Relaxed crystal structures

La2TeO6 (P212121), relaxed in r2SCAN:
{"group": "P2_12_12_1", "cell": {"a": 5.528, "b": 9.481, "c": 10.396}, "sites": [["La", "4a", 0.0267, 0.1049, 0.4556], ["La", "4a", 0.0284, 0.218, 0.8588], ["Te", "4a", 0.0407, 0.4959, 0.3602], ["O", "4a", 0.0671, 0.8535, 0.0202], ["O", "4a", 0.1676, 0.946, 0.2789], ["O", "4a", 0.1759, 0.634, 0.2471], ["O", "4a", 0.2016, 0.6371, 0.8253], ["O", "4a", 0.2159, 0.1115, 0.0642], ["O", "4a", 0.2467, 0.5844, 0.491]]}

CsLaZnTe3 (Cmcm), relaxed in r2SCAN:
{"group": "Cmcm", "cell": {"a": 4.584, "b": 17.008, "c": 12.236}, "sites": [["Cs", "4c", 0, 0.7434, 0.25], ["La", "4a", 0, 0, 0], ["Zn", "4c", 0, 0.4614, 0.25], ["Te", "8f", 0, 0.3763, 0.0691], ["Te", "4c", 0, 0.0576, 0.25]]}

CsLaMgTe3 (Cmcm), relaxed in r2SCAN:
{"group": "Cmcm", "cell": {"a": 4.707, "b": 16.967, "c": 12.421}, "sites": [["Cs", "4c", 0, 0.7444, 0.25], ["La", "4a", 0, 0, 0], ["Mg", "4c", 0, 0.4632, 0.25], ["Te", "8f", 0, 0.3764, 0.0613], ["Te", "4c", 0, 0.0598, 0.25]]}

RbLaZnTe3 (Cmcm), relaxed in r2SCAN:
{"group": "Cmcm", "cell": {"a": 4.565, "b": 16.204, "c": 12.227}, "sites": [["Rb", "4c", 0, 0.7464, 0.25], ["La", "4a", 0, 0, 0], ["Zn", "4c", 0, 0.4623, 0.25], ["Te", "8f", 0, 0.3706, 0.0713], ["Te", "4c", 0, 0.0634, 0.25]]}

RbLaZnTe3 (C2/m), relaxed in r2SCAN:
{"group": "C2/m", "cell": {"a": 16.241, "b": 4.562, "c": 12.235, "beta": 92.37}, "sites": [["Rb", "4i", 0.7466, 0, 0.236], ["La", "2a", 0, 0, 0], ["La", "2c", 0, 0, 0.5], ["Zn", "4i", 0.4632, 0, 0.2482], ["Te", "4i", 0.371, 0, 0.0645], ["Te", "4i", 0.3712, 0, 0.4208], ["Te", "4i", 0.0639, 0, 0.2533]]}

LaCuOTe (P4/nmm), relaxed in r2SCAN:
{"group": "P4/nmm", "origin": 2, "cell": {"a": 4.178, "c": 9.378}, "sites": [["La", "2c", 0.25, 0.25, 0.1263], ["Cu", "2b", 0.75, 0.25, 0.5], ["O", "2a", 0.75, 0.25, 0], ["Te", "2c", 0.25, 0.25, 0.6734]]}

LaCuOTe (P21/m), relaxed in r2SCAN:
{"group": "P2_1/m", "cell": {"a": 4.19, "b": 4.181, "c": 9.35, "beta": 88.38}, "sites": [["La", "2e", 0.2402, 0.25, 0.1263], ["Cu", "2e", 0.794, 0.25, 0.4986], ["O", "2e", 0.7495, 0.25, 0], ["Te", "2e", 0.2718, 0.25, 0.6725]]}

LiLa2CuO2Te2 (P-4m2), relaxed in r2SCAN:
{"group": "P-4m2", "cell": {"a": 4.205, "c": 9.456}, "sites": [["La", "2g", 0, 0.5, 0.1236], ["Li", "1d", 0, 0, 0.5], ["Cu", "1c", 0.5, 0.5, 0.5], ["O", "1a", 0, 0, 0], ["O", "1b", 0.5, 0.5, 0], ["Te", "2g", 0, 0.5, 0.6745]]}

Li3La4CuO4Te4 (P-42m), relaxed in r2SCAN:
{"group": "P-42m", "cell": {"a": 5.963, "c": 9.583}, "sites": [["La", "4n", 0.2495, 0.2495, 0.1212], ["Cu", "1c", 0, 0, 0.5], ["Li", "1b", 0.5, 0.5, 0.5], ["Li", "2f", 0.5, 0, 0.5], ["O", "1a", 0, 0, 0], ["O", "1d", 0.5, 0.5, 0], ["O", "2e", 0.5, 0, 0], ["Te", "4n", 0.2459, 0.2459, 0.6778]]}

Li3La4ZnSbO4Te3 (Cm), relaxed in r2SCAN:
{"group": "Cm", "cell": {"a": 8.479, "b": 8.488, "c": 9.625, "beta": 90.08}, "sites": [["La", "2a", 0.2491, 0, 0.1175], ["La", "2a", 0.75, 0, 0.122], ["La", "4b", -0.0004, 0.2485, 0.8813], ["Zn", "2a", 0.017, 0, 0.517], ["Li", "2a", 0.4973, 0, 0.5063], ["Li", "4b", 0.2517, 0.2462, 0.5086], ["O", "2a", -0.0023, 0, 0.005], ["O", "2a", 0.5006, 0, 0.004], ["O", "4b", 0.2494, 0.2518, 0.005], ["Sb", "2a", 0.2511, 0, 0.69], ["Te", "2a", 0.753, 0, 0.6803], ["Te", "4b", 0.0002, 0.2441, 0.3269]]}
